Relaxed structures from a DFT study of P at the Σ9 (221)[1-10] symmetric tilt grain boundary in fcc Cu

They can include metastable forms and reference structures, such as a clean host or a free molecule. Learned potentials proposed many of the starting structures, and made any amorphous part.

A periodic cell (Cu160P), relaxed in r2SCAN with the first 24 atoms held:
161
Lattice="5.0567 7.5851 0 -5.0567 7.5851 0 0 0 24.3459" pbc="T T T"
Cu 0 0.867 0.545
Cu -2.528 8.452 0.545
Cu 0 8.452 0.545
Cu 2.528 8.452 0.545
Cu -1.264 2.915 1.049
Cu 1.264 2.915 1.049
Cu -1.264 10.5 1.049
Cu 1.264 10.5 1.049
Cu -2.529 5.087 1.557
Cu 0 5.087 1.557
Cu 2.529 5.087 1.557
Cu 0 12.672 1.557
Cu -3.793 8.88 22.789
Cu -1.264 8.88 22.789
Cu 1.264 8.88 22.789
Cu 3.793 8.88 22.789
Cu -2.529 6.708 23.297
Cu 0 6.707 23.297
Cu 2.529 6.708 23.297
Cu 0 14.293 23.297
Cu -1.264 4.66 23.801
Cu 1.264 4.66 23.801
Cu -1.264 12.245 23.801
Cu 1.264 12.245 23.801
Cu -3.797 7.13 2.2
Cu -1.268 7.134 2.202
Cu 1.261 7.133 2.196
Cu 3.789 7.132 2.202
Cu -0.005 1.657 2.847
Cu -2.536 9.244 2.841
Cu -0.006 9.249 2.845
Cu 2.526 9.245 2.847
Cu -1.273 3.79 3.368
Cu 1.254 3.788 3.366
Cu -1.275 11.378 3.372
Cu 1.255 11.377 3.377
Cu -2.539 5.88 3.968
Cu -0.012 5.876 3.957
Cu 2.514 5.881 3.966
Cu -0.012 13.465 3.972
Cu -3.806 7.961 4.594
Cu -1.278 7.972 4.59
Cu 1.251 7.968 4.582
Cu 3.78 7.965 4.603
Cu -0.019 2.5 5.164
Cu -2.546 10.083 5.155
Cu -0.019 10.093 5.171
Cu 2.515 10.091 5.168
Cu -1.286 4.605 5.739
Cu 1.249 4.6 5.728
Cu -1.283 12.196 5.746
Cu 1.243 12.198 5.754
Cu -0.024 6.685 6.327
Cu -2.545 6.693 6.363
Cu 2.505 6.695 6.36
Cu -0.017 14.282 6.381
Cu -3.825 8.792 6.941
Cu 1.252 8.799 6.926
Cu -1.297 8.803 6.953
Cu 3.771 8.797 6.965
Cu -0.032 3.341 7.499
Cu -2.541 10.892 7.49
Cu -0.034 10.908 7.531
Cu 2.501 10.931 7.522
Cu -1.314 5.419 8.143
Cu 1.224 5.418 8.1
Cu -1.282 13.017 8.132
Cu 1.238 13.013 8.156
Cu -0.043 7.486 8.632
Cu -2.587 7.513 8.731
Cu 2.534 7.482 8.744
Cu -0.027 15.093 8.791
Cu 1.204 2.082 9.246
Cu 1.28 9.67 9.248
Cu -1.289 2.086 9.282
Cu -1.277 9.61 9.403
Cu 2.469 4.154 9.772
Cu -0.074 4.192 9.894
Cu -0.009 11.766 9.884
Cu -2.577 4.188 9.974
Cu 1.346 6.083 10.622
Cu -3.794 6.206 10.631
Cu 3.824 6.158 10.642
Cu -1.273 6.283 10.588
P 0.326 8.143 10.73
Cu -2.8 8.416 11.026
Cu -0.125 0.848 11.103
Cu 2.549 8.393 11.087
Cu -1.363 2.905 11.636
Cu 1.154 2.947 11.588
Cu -1.467 10.915 11.625
Cu 1.071 10.334 11.653
Cu -0.937 8.78 12.386
Cu 0.153 6.691 12.699
Cu -2.425 6.758 12.744
Cu 0.126 14.341 12.742
Cu 2.668 6.718 12.752
Cu 1.402 12.242 13.114
Cu -1.134 4.677 13.203
Cu 1.416 4.664 13.219
Cu -1.104 12.33 13.388
Cu 0.052 2.516 13.742
Cu -2.463 10.122 13.786
Cu 2.578 10.122 13.771
Cu 0.083 10.23 13.94
Cu -3.707 8.06 14.43
Cu 1.319 8.064 14.414
Cu 3.862 8.056 14.411
Cu -1.194 8.006 14.575
Cu -2.45 5.899 15.038
Cu 0.081 5.914 15.032
Cu 2.587 5.95 15.075
Cu 0.111 13.543 15.078
Cu -1.196 3.792 15.573
Cu 1.324 3.793 15.578
Cu 1.345 11.42 15.619
Cu -1.221 11.418 15.672
Cu 0.06 1.702 16.18
Cu -2.471 9.303 16.229
Cu 2.581 9.292 16.185
Cu 0.062 9.306 16.253
Cu -3.718 7.201 16.821
Cu 1.306 7.2 16.815
Cu 3.848 7.201 16.819
Cu -1.209 7.173 16.859
Cu -2.47 5.069 17.398
Cu 0.049 5.062 17.377
Cu 2.561 5.083 17.408
Cu 0.055 12.669 17.412
Cu -1.219 2.953 17.961
Cu 1.304 2.96 17.973
Cu -1.223 10.553 18.007
Cu 1.314 10.553 17.988
Cu 0.042 0.868 18.589
Cu -2.487 8.455 18.61
Cu 0.038 8.453 18.611
Cu 2.565 8.452 18.59
Cu -3.751 6.346 19.178
Cu -1.227 6.338 19.191
Cu 1.292 6.346 19.177
Cu 3.827 6.347 19.179
Cu -2.495 4.213 19.748
Cu 0.027 4.212 19.739
Cu 2.553 4.216 19.751
Cu 0.031 11.803 19.758
Cu -1.241 2.119 20.367
Cu 1.286 2.121 20.373
Cu -1.241 9.708 20.385
Cu 1.288 9.705 20.376
Cu -5.037 7.612 20.971
Cu -2.509 7.611 20.978
Cu 0.019 7.613 20.98
Cu 2.548 7.611 20.971
Cu -1.248 5.47 21.502
Cu 1.277 5.473 21.497
Cu -1.251 13.059 21.499
Cu 1.282 13.059 21.498
Cu 0.008 3.351 22.138
Cu -2.522 10.938 22.143
Cu 0.009 10.938 22.147
Cu 2.538 10.936 22.141

A periodic cell (Cu159P), relaxed in r2SCAN with the first 24 atoms held:
160
Lattice="5.0567 7.5851 0 -5.0567 7.5851 0 0 0 24.3459" pbc="T T T"
Cu 0 0.867 0.545
Cu -2.528 8.452 0.545
Cu 0 8.452 0.545
Cu 2.528 8.452 0.545
Cu -1.264 2.915 1.049
Cu 1.264 2.915 1.049
Cu -1.264 10.5 1.049
Cu 1.264 10.5 1.049
Cu -2.529 5.087 1.557
Cu 0 5.087 1.557
Cu 2.529 5.087 1.557
Cu 0 12.672 1.557
Cu -3.793 8.88 22.789
Cu -1.264 8.88 22.789
Cu 1.264 8.88 22.789
Cu 3.793 8.88 22.789
Cu -2.529 6.708 23.297
Cu 0 6.707 23.297
Cu 2.529 6.708 23.297
Cu 0 14.293 23.297
Cu -1.264 4.66 23.801
Cu 1.264 4.66 23.801
Cu -1.264 12.245 23.801
Cu 1.264 12.245 23.801
Cu -3.788 7.139 2.214
Cu -1.261 7.142 2.227
Cu 1.266 7.139 2.214
Cu 3.796 7.14 2.216
Cu 0.007 1.672 2.857
Cu -2.519 9.259 2.86
Cu 0.005 9.258 2.859
Cu 2.535 9.257 2.857
Cu -1.257 3.81 3.382
Cu 1.272 3.807 3.386
Cu -1.257 11.392 3.387
Cu 1.272 11.391 3.387
Cu -2.521 5.896 3.992
Cu 0.009 5.897 3.992
Cu 2.538 5.897 3.987
Cu 0.009 13.482 3.987
Cu -3.781 7.988 4.611
Cu -1.252 7.995 4.633
Cu 1.276 7.988 4.611
Cu 3.805 7.99 4.619
Cu 0.011 2.535 5.187
Cu -2.517 10.116 5.198
Cu 0.014 10.114 5.198
Cu 2.545 10.12 5.188
Cu -1.25 4.64 5.773
Cu 1.281 4.64 5.777
Cu -1.249 12.222 5.778
Cu 1.276 12.223 5.779
Cu -2.51 6.732 6.401
Cu 0.017 6.732 6.401
Cu 2.547 6.727 6.392
Cu 0.018 14.312 6.393
Cu -3.794 8.83 6.965
Cu -1.244 8.839 7.003
Cu 1.303 8.829 6.965
Cu 3.812 8.835 6.98
Cu 0.02 3.38 7.551
Cu -2.508 10.965 7.561
Cu 0.019 10.963 7.564
Cu 2.548 10.963 7.552
Cu -1.242 5.476 8.181
Cu 1.284 5.479 8.183
Cu -1.241 13.085 8.178
Cu 1.288 13.062 8.183
Cu -5.031 7.567 8.791
Cu -2.507 7.558 8.793
Cu 0.021 7.562 8.796
Cu 2.548 7.565 8.792
Cu -1.238 2.109 9.314
Cu 1.292 2.112 9.315
P -1.237 9.703 9.34
Cu 1.289 9.693 9.318
Cu -2.501 4.223 9.946
Cu 0.028 4.223 9.945
Cu 2.552 4.243 9.959
Cu 0.036 11.828 9.961
Cu -3.764 6.279 10.619
Cu -1.236 6.251 10.638
Cu 1.292 6.276 10.621
Cu 3.821 6.281 10.625
Cu 0.036 0.87 11.126
Cu -2.5 8.447 11.132
Cu 0.046 8.444 11.141
Cu 2.567 8.453 11.128
Cu -1.231 2.921 11.629
Cu 1.272 2.928 11.642
Cu -1.23 10.491 11.603
Cu 1.324 10.511 11.641
Cu -2.513 6.714 12.722
Cu 0.017 6.708 12.725
Cu 2.547 6.714 12.723
Cu 0.014 14.3 12.722
Cu -1.25 4.663 13.228
Cu 1.285 4.667 13.231
Cu -1.248 12.239 13.198
Cu 1.276 12.253 13.226
Cu 0.019 2.494 13.743
Cu -2.505 10.076 13.718
Cu 0.022 10.074 13.717
Cu 2.555 10.078 13.743
Cu -3.776 8.024 14.395
Cu -1.246 8.024 14.389
Cu 1.282 8.021 14.396
Cu 3.81 8.022 14.394
Cu -2.514 5.905 15.036
Cu 0.016 5.904 15.038
Cu 2.547 5.902 15.034
Cu 0.012 13.488 15.032
Cu -1.248 11.354 15.55
Cu -1.248 3.772 15.567
Cu 1.282 3.768 15.561
Cu 1.279 11.354 15.558
Cu 0.014 1.677 16.166
Cu -2.513 9.265 16.16
Cu 0.013 9.264 16.161
Cu 2.543 9.262 16.167
Cu -3.782 7.171 16.796
Cu -1.253 7.173 16.794
Cu 1.277 7.171 16.797
Cu 3.804 7.172 16.796
Cu -2.517 5.046 17.368
Cu 0.012 5.046 17.369
Cu 2.541 5.043 17.364
Cu 0.011 12.628 17.363
Cu -1.253 2.936 17.949
Cu 1.275 2.936 17.947
Cu -1.253 10.522 17.944
Cu 1.276 10.521 17.947
Cu 0.009 0.85 18.575
Cu -2.52 8.435 18.572
Cu 0.009 8.435 18.571
Cu 2.537 8.434 18.576
Cu -3.785 6.327 19.157
Cu -1.256 6.329 19.157
Cu 1.274 6.328 19.157
Cu 3.802 6.326 19.154
Cu -2.521 4.198 19.726
Cu 0.008 4.199 19.726
Cu 2.536 4.199 19.724
Cu 0.008 11.784 19.723
Cu -1.259 2.108 20.358
Cu 1.269 2.108 20.357
Cu -1.26 9.694 20.355
Cu 1.269 9.692 20.358
Cu 0.004 0.017 20.962
Cu -2.524 7.603 20.961
Cu 0.005 7.602 20.961
Cu 2.534 7.601 20.962
Cu -1.261 5.466 21.486
Cu 1.268 5.466 21.486
Cu -1.26 13.051 21.485
Cu 1.268 13.051 21.487
Cu 0.001 3.349 22.129
Cu -2.527 10.934 22.128
Cu 0.001 10.934 22.128
Cu 2.53 10.934 22.129

A slab (Cu159P), relaxed in r2SCAN with the first 24 atoms held:
160
Lattice="5.0567 7.5851 0 -5.0567 7.5851 0 0 0 36.21" pbc="T T F"
Cu -3.795 8.882 16.549
Cu -1.267 8.882 16.549
Cu 1.262 8.882 16.549
Cu 3.79 8.882 16.549
Cu -2.531 6.708 17.066
Cu -0.002 6.707 17.066
Cu 2.526 6.708 17.066
Cu -0.002 14.293 17.066
Cu -1.267 4.665 17.564
Cu 1.262 4.665 17.564
Cu -1.267 12.25 17.564
Cu 1.262 12.25 17.564
Cu -0.002 0.872 18.65
Cu -2.531 8.457 18.65
Cu -0.002 8.457 18.65
Cu 2.526 8.457 18.65
Cu -1.267 2.915 19.148
Cu 1.262 2.915 19.148
Cu -1.267 10.5 19.148
Cu 1.262 10.5 19.148
Cu -2.531 5.089 19.665
Cu -0.002 5.089 19.665
Cu 2.526 5.089 19.665
Cu -0.002 12.674 19.665
Cu -2.524 6.702 6.481
Cu 0.005 6.702 6.48
Cu 2.533 6.701 6.48
Cu 0.005 14.286 6.481
Cu -1.259 4.63 6.992
Cu 1.269 4.63 6.991
Cu -1.26 12.215 6.991
Cu 1.269 12.216 6.992
Cu 0.005 2.544 7.544
Cu -2.523 10.13 7.545
Cu 0.005 10.13 7.545
Cu 2.533 10.13 7.545
Cu -3.788 8.056 8.107
Cu -1.259 8.056 8.107
Cu 1.269 8.056 8.107
Cu 3.797 8.055 8.107
Cu -2.523 5.919 8.775
Cu 0.005 5.919 8.774
Cu 2.534 5.919 8.774
Cu 0.005 13.504 8.775
Cu -1.26 3.784 9.338
Cu 1.269 3.785 9.338
Cu -1.26 11.37 9.339
Cu 1.268 11.37 9.339
Cu 0.005 1.676 9.927
Cu -2.524 9.261 9.928
Cu 0.004 9.261 9.928
Cu 2.533 9.261 9.927
Cu -3.789 7.175 10.537
Cu -1.26 7.175 10.537
Cu 1.268 7.175 10.536
Cu 3.796 7.175 10.537
Cu -2.526 5.055 11.122
Cu 0.002 5.055 11.121
Cu 2.531 5.055 11.121
Cu 0.003 12.64 11.122
Cu -1.262 2.941 11.711
Cu 1.266 2.941 11.711
Cu -1.262 10.526 11.711
Cu 1.267 10.526 11.711
Cu 0.002 0.849 12.329
Cu -2.527 8.433 12.33
Cu 0.002 8.433 12.331
Cu 2.53 8.434 12.329
Cu -3.79 6.33 12.912
Cu -1.262 6.33 12.912
Cu 1.266 6.33 12.911
Cu 3.795 6.33 12.912
Cu -2.527 4.203 13.488
Cu 0.001 4.203 13.487
Cu 2.529 4.204 13.486
Cu 0.001 11.789 13.487
Cu -1.263 2.109 14.117
Cu 1.265 2.109 14.117
Cu -1.263 9.694 14.117
Cu 1.266 9.694 14.117
Cu 0 0.018 14.721
Cu -2.528 7.603 14.722
Cu 0 7.603 14.722
Cu 2.529 7.603 14.721
Cu -1.265 5.471 15.248
Cu 1.264 5.471 15.247
Cu -1.265 13.056 15.247
Cu 1.263 13.056 15.247
Cu -0.001 3.353 15.891
Cu -2.53 10.938 15.889
Cu -0.001 10.938 15.889
Cu 2.528 10.938 15.891
Cu -3.794 7.145 20.328
Cu -1.266 7.145 20.323
Cu 1.261 7.145 20.328
Cu 3.79 7.145 20.325
Cu -0.002 1.676 20.968
Cu -2.53 9.261 20.966
Cu -0.001 9.26 20.965
Cu 2.527 9.261 20.968
Cu -1.266 3.806 21.492
Cu 1.26 3.81 21.49
Cu -1.265 11.396 21.49
Cu 1.265 11.394 21.49
Cu -2.528 5.9 22.098
Cu -0.004 5.9 22.097
Cu 2.525 5.903 22.097
Cu 0 13.488 22.097
Cu -3.788 7.996 22.733
Cu -1.264 7.991 22.732
Cu 1.26 7.996 22.733
Cu 3.793 7.995 22.732
Cu 0.001 2.534 23.305
Cu -2.53 10.125 23.294
Cu 0.001 10.124 23.294
Cu 2.528 10.12 23.305
Cu -1.265 4.636 23.884
Cu 1.261 4.642 23.881
Cu -1.265 12.232 23.881
Cu 1.265 12.226 23.881
Cu -2.53 6.722 24.512
Cu 0.001 6.723 24.512
Cu 2.524 6.734 24.505
Cu 0.003 14.319 24.505
Cu -3.787 8.847 25.097
Cu -1.265 8.846 25.084
Cu 1.257 8.848 25.096
Cu 3.792 8.847 25.099
Cu 0.001 3.381 25.678
Cu -2.53 10.971 25.665
Cu 0.002 10.971 25.665
Cu 2.529 10.966 25.677
Cu -1.263 5.451 26.292
Cu 1.276 5.453 26.304
Cu 1.254 13.037 26.304
Cu -1.263 13.056 26.288
Cu -5.053 7.582 26.877
Cu -2.526 7.57 26.873
Cu -0.002 7.57 26.873
Cu 2.525 7.582 26.876
Cu -1.263 2.132 27.444
Cu 1.255 2.13 27.434
Cu -1.264 9.716 27.402
Cu 1.275 9.716 27.434
Cu -2.544 4.25 28.126
Cu 0.016 4.249 28.127
Cu 2.554 4.262 28.136
Cu -0.024 11.846 28.136
Cu -3.789 6.347 28.667
Cu -1.263 6.315 28.663
Cu 1.263 6.348 28.667
Cu 3.793 6.383 28.654
Cu 0.014 0.86 29.224
Cu -2.515 8.414 29.218
Cu -0.009 8.414 29.217
Cu 2.519 8.446 29.222
Cu -1.262 2.914 29.742
P -1.262 10.388 29.677
Cu 1.335 2.913 29.773
Cu 1.197 10.499 29.773

A slab (Cu160P), relaxed in r2SCAN with the first 24 atoms held:
161
Lattice="5.0567 7.5851 0 -5.0567 7.5851 0 0 0 36.21" pbc="T T F"
Cu -3.795 8.882 16.549
Cu -1.267 8.882 16.549
Cu 1.262 8.882 16.549
Cu 3.79 8.882 16.549
Cu -2.531 6.708 17.066
Cu -0.002 6.707 17.066
Cu 2.526 6.708 17.066
Cu -0.002 14.293 17.066
Cu -1.267 4.665 17.564
Cu 1.262 4.665 17.564
Cu -1.267 12.25 17.564
Cu 1.262 12.25 17.564
Cu -0.002 0.872 18.65
Cu -2.531 8.457 18.65
Cu -0.002 8.457 18.65
Cu 2.526 8.457 18.65
Cu -1.267 2.915 19.148
Cu 1.262 2.915 19.148
Cu -1.267 10.5 19.148
Cu 1.262 10.5 19.148
Cu -2.531 5.089 19.665
Cu -0.002 5.089 19.665
Cu 2.526 5.089 19.665
Cu -0.002 12.674 19.665
P -3.789 8.671 6.05
Cu -2.509 6.794 6.435
Cu -0.013 14.38 6.434
Cu 0.011 6.717 6.471
Cu 2.525 6.717 6.47
Cu 1.267 4.64 6.969
Cu -1.275 4.668 6.976
Cu -1.248 12.253 6.975
Cu 1.267 12.26 6.983
Cu -0.008 2.509 7.411
Cu -2.515 10.094 7.411
Cu 0.012 10.154 7.53
Cu 2.522 10.154 7.53
Cu -1.235 8.062 8.135
Cu 1.268 8.073 8.101
Cu 3.77 8.061 8.134
Cu -3.789 8.02 8.267
Cu -2.519 5.909 8.768
Cu 0.006 5.915 8.757
Cu 2.528 5.914 8.756
Cu -0.004 13.494 8.768
Cu -1.237 3.763 9.298
Cu 1.266 3.766 9.299
Cu -1.286 11.347 9.298
Cu 1.267 11.377 9.333
Cu 0.003 9.272 9.927
Cu 2.531 9.273 9.926
Cu -0.003 1.694 9.95
Cu -2.519 9.279 9.951
Cu -1.265 7.174 10.53
Cu 1.266 7.175 10.527
Cu 3.796 7.174 10.529
Cu -3.792 7.165 10.568
Cu -2.521 5.045 11.112
Cu 0 5.053 11.103
Cu 2.53 5.053 11.101
Cu -0.006 12.63 11.112
Cu -1.267 2.947 11.715
Cu 1.265 2.95 11.714
Cu -1.26 10.532 11.714
Cu 1.265 10.526 11.706
Cu -0.003 0.849 12.339
Cu -2.524 8.434 12.338
Cu 0.001 8.434 12.325
Cu 2.529 8.434 12.325
Cu -3.791 6.322 12.916
Cu -1.265 6.329 12.905
Cu 1.265 6.328 12.902
Cu 3.795 6.328 12.905
Cu -2.532 4.204 13.485
Cu -0.001 4.207 13.482
Cu 2.529 4.208 13.482
Cu 0.003 11.789 13.485
Cu -1.265 2.111 14.118
Cu 1.264 2.108 14.118
Cu -1.264 9.695 14.119
Cu 1.264 9.693 14.117
Cu -0.001 0.016 14.722
Cu -2.529 7.601 14.723
Cu -0.001 7.601 14.718
Cu 2.527 7.601 14.717
Cu -1.267 5.47 15.245
Cu 1.262 5.472 15.245
Cu -1.264 13.056 15.245
Cu 1.263 13.055 15.252
Cu 0 3.354 15.889
Cu -2.531 10.938 15.888
Cu -0.001 10.937 15.889
Cu 2.527 10.938 15.889
Cu -3.794 7.145 20.325
Cu -1.265 7.145 20.326
Cu 1.263 7.145 20.323
Cu 3.791 7.145 20.325
Cu -0.002 1.679 20.967
Cu -2.53 9.263 20.968
Cu -0.002 9.263 20.967
Cu 2.527 9.263 20.967
Cu -1.265 3.81 21.492
Cu 1.263 3.81 21.494
Cu -1.266 11.395 21.493
Cu 1.263 11.396 21.493
Cu -2.529 5.902 22.097
Cu 0.001 5.902 22.097
Cu 2.528 5.901 22.097
Cu 0 13.487 22.097
Cu -3.793 7.996 22.728
Cu -1.265 7.996 22.728
Cu 1.264 7.996 22.726
Cu 3.792 7.996 22.728
Cu 0 2.538 23.303
Cu -2.528 10.123 23.303
Cu 0 10.123 23.302
Cu 2.529 10.123 23.302
Cu -1.264 4.641 23.883
Cu 1.264 4.641 23.885
Cu -1.265 12.226 23.884
Cu 1.264 12.226 23.884
Cu -2.529 6.734 24.503
Cu 0 6.734 24.503
Cu 2.527 6.734 24.503
Cu 0 14.319 24.503
Cu -3.793 8.848 25.093
Cu -1.264 8.849 25.093
Cu 1.264 8.849 25.092
Cu 3.792 8.849 25.093
Cu 0 3.383 25.678
Cu -2.527 10.968 25.678
Cu 0 10.969 25.677
Cu 2.529 10.968 25.677
Cu -1.263 5.469 26.286
Cu 1.265 5.47 26.287
Cu -1.263 13.054 26.287
Cu 1.266 13.055 26.287
Cu -2.528 7.578 26.876
Cu 0.001 7.578 26.875
Cu 2.529 7.578 26.875
Cu 0.001 15.163 26.876
Cu -1.263 2.127 27.44
Cu 1.265 2.127 27.44
Cu -1.263 9.712 27.439
Cu 1.265 9.713 27.439
Cu -2.527 4.264 28.107
Cu 0.001 4.264 28.108
Cu 2.529 4.264 28.108
Cu 0.001 11.849 28.107
Cu -3.791 6.338 28.67
Cu -1.263 6.338 28.669
Cu 1.265 6.338 28.669
Cu 3.794 6.338 28.67
Cu 0.001 0.838 29.224
Cu -2.528 8.424 29.223
Cu 0.001 8.424 29.221
Cu 2.529 8.424 29.222
Cu -1.263 2.91 29.734
Cu 1.265 2.91 29.735
Cu -1.263 10.495 29.734
Cu 1.265 10.495 29.734

A slab (Cu160P), relaxed in r2SCAN with the first 24 atoms held:
161
Lattice="5.0567 7.5851 0 -5.0567 7.5851 0 0 0 36.21" pbc="T T F"
Cu -3.795 8.882 16.549
Cu -1.267 8.882 16.549
Cu 1.262 8.882 16.549
Cu 3.79 8.882 16.549
Cu -2.531 6.708 17.066
Cu -0.002 6.707 17.066
Cu 2.526 6.708 17.066
Cu -0.002 14.293 17.066
Cu -1.267 4.665 17.564
Cu 1.262 4.665 17.564
Cu -1.267 12.25 17.564
Cu 1.262 12.25 17.564
Cu -0.002 0.872 18.65
Cu -2.531 8.457 18.65
Cu -0.002 8.457 18.65
Cu 2.526 8.457 18.65
Cu -1.267 2.915 19.148
Cu 1.262 2.915 19.148
Cu -1.267 10.5 19.148
Cu 1.262 10.5 19.148
Cu -2.531 5.089 19.665
Cu -0.002 5.089 19.665
Cu 2.526 5.089 19.665
Cu -0.002 12.674 19.665
P 0.002 6.063 5.886
Cu 0.002 8.225 6.178
Cu -2.269 6.721 6.458
Cu 2.272 6.723 6.458
Cu 0.003 14.303 6.474
Cu -1.267 4.513 6.942
Cu 1.271 4.514 6.943
Cu -1.284 12.263 6.996
Cu 1.29 12.262 6.995
Cu -2.501 10.097 7.521
Cu 2.503 10.097 7.521
Cu 0.002 2.451 7.551
Cu 0.001 10.203 7.562
Cu -3.758 8.003 8.089
Cu 3.76 8.002 8.088
Cu -1.261 8.095 8.218
Cu 1.263 8.094 8.218
Cu 0.001 5.944 8.656
Cu -2.509 5.906 8.766
Cu 2.512 5.907 8.766
Cu 0.001 13.495 8.765
Cu -1.261 3.767 9.306
Cu 1.262 3.767 9.306
Cu -1.276 11.38 9.348
Cu 1.278 11.38 9.348
Cu 0.001 1.645 9.918
Cu -2.541 9.264 9.953
Cu 0.002 9.296 9.984
Cu 2.544 9.264 9.953
Cu -3.787 7.16 10.532
Cu -1.253 7.167 10.535
Cu 1.255 7.166 10.535
Cu 3.789 7.16 10.531
Cu -2.515 5.053 11.121
Cu 0 5.054 11.069
Cu 2.514 5.053 11.12
Cu 0 12.638 11.117
Cu -1.257 2.94 11.702
Cu 1.256 2.941 11.701
Cu -1.274 10.534 11.728
Cu 1.274 10.534 11.728
Cu -0.001 0.843 12.325
Cu -2.53 8.429 12.335
Cu 0 8.435 12.346
Cu 2.529 8.428 12.335
Cu -3.789 6.324 12.908
Cu -1.258 6.33 12.908
Cu 1.258 6.33 12.909
Cu 3.79 6.324 12.908
Cu -2.522 4.205 13.487
Cu 0 4.209 13.467
Cu 2.522 4.205 13.487
Cu 0 11.791 13.489
Cu -1.263 2.11 14.114
Cu 1.261 2.11 14.114
Cu -1.268 9.695 14.123
Cu 1.266 9.695 14.123
Cu -0.002 0.014 14.716
Cu -2.531 7.6 14.723
Cu -0.001 7.604 14.729
Cu 2.529 7.599 14.722
Cu -1.264 5.47 15.246
Cu 1.262 5.469 15.246
Cu -1.266 13.055 15.247
Cu 1.264 13.055 15.247
Cu -0.002 3.356 15.883
Cu -2.532 10.938 15.89
Cu -0.002 10.938 15.891
Cu 2.528 10.938 15.891
Cu -3.794 7.145 20.324
Cu -1.265 7.145 20.324
Cu 1.263 7.145 20.324
Cu 3.792 7.144 20.324
Cu -0.001 1.679 20.967
Cu -2.529 9.263 20.967
Cu -0.001 9.264 20.968
Cu 2.527 9.263 20.967
Cu -1.265 3.81 21.492
Cu 1.264 3.81 21.492
Cu -1.264 11.395 21.493
Cu 1.263 11.395 21.494
Cu -2.528 5.901 22.097
Cu 0 5.901 22.097
Cu 2.528 5.901 22.097
Cu 0 13.486 22.097
Cu -3.793 7.996 22.727
Cu -1.264 7.996 22.727
Cu 1.264 7.996 22.727
Cu 3.793 7.996 22.726
Cu 0.001 2.538 23.303
Cu -2.528 10.122 23.302
Cu 0.001 10.122 23.303
Cu 2.529 10.122 23.301
Cu -1.264 4.64 23.884
Cu 1.264 4.64 23.884
Cu -1.264 12.226 23.885
Cu 1.264 12.226 23.885
Cu -2.528 6.733 24.503
Cu 0.001 6.733 24.503
Cu 2.529 6.733 24.503
Cu 0 14.318 24.502
Cu -3.792 8.848 25.092
Cu -1.264 8.848 25.093
Cu 1.265 8.848 25.092
Cu 3.793 8.848 25.092
Cu 0.002 3.382 25.678
Cu -2.527 10.967 25.677
Cu 0.002 10.967 25.677
Cu 2.53 10.967 25.677
Cu -1.262 5.468 26.287
Cu 1.266 5.468 26.286
Cu -1.262 13.054 26.287
Cu 1.266 13.054 26.287
Cu -2.526 7.577 26.876
Cu 0.002 7.577 26.875
Cu 2.53 7.577 26.875
Cu 0.002 15.162 26.875
Cu -1.262 2.125 27.439
Cu 1.267 2.126 27.439
Cu -1.262 9.711 27.439
Cu 1.267 9.711 27.439
Cu -2.526 4.263 28.107
Cu 0.002 4.263 28.107
Cu 2.531 4.262 28.106
Cu 0.002 11.848 28.107
Cu -3.79 6.337 28.669
Cu -1.262 6.337 28.669
Cu 1.266 6.337 28.669
Cu 3.795 6.337 28.668
Cu 0.002 0.837 29.222
Cu -2.526 8.422 29.223
Cu 0.002 8.422 29.223
Cu 2.53 8.422 29.222
Cu -1.262 2.908 29.733
Cu 1.266 2.908 29.734
Cu -1.262 10.493 29.734
Cu 1.266 10.493 29.733
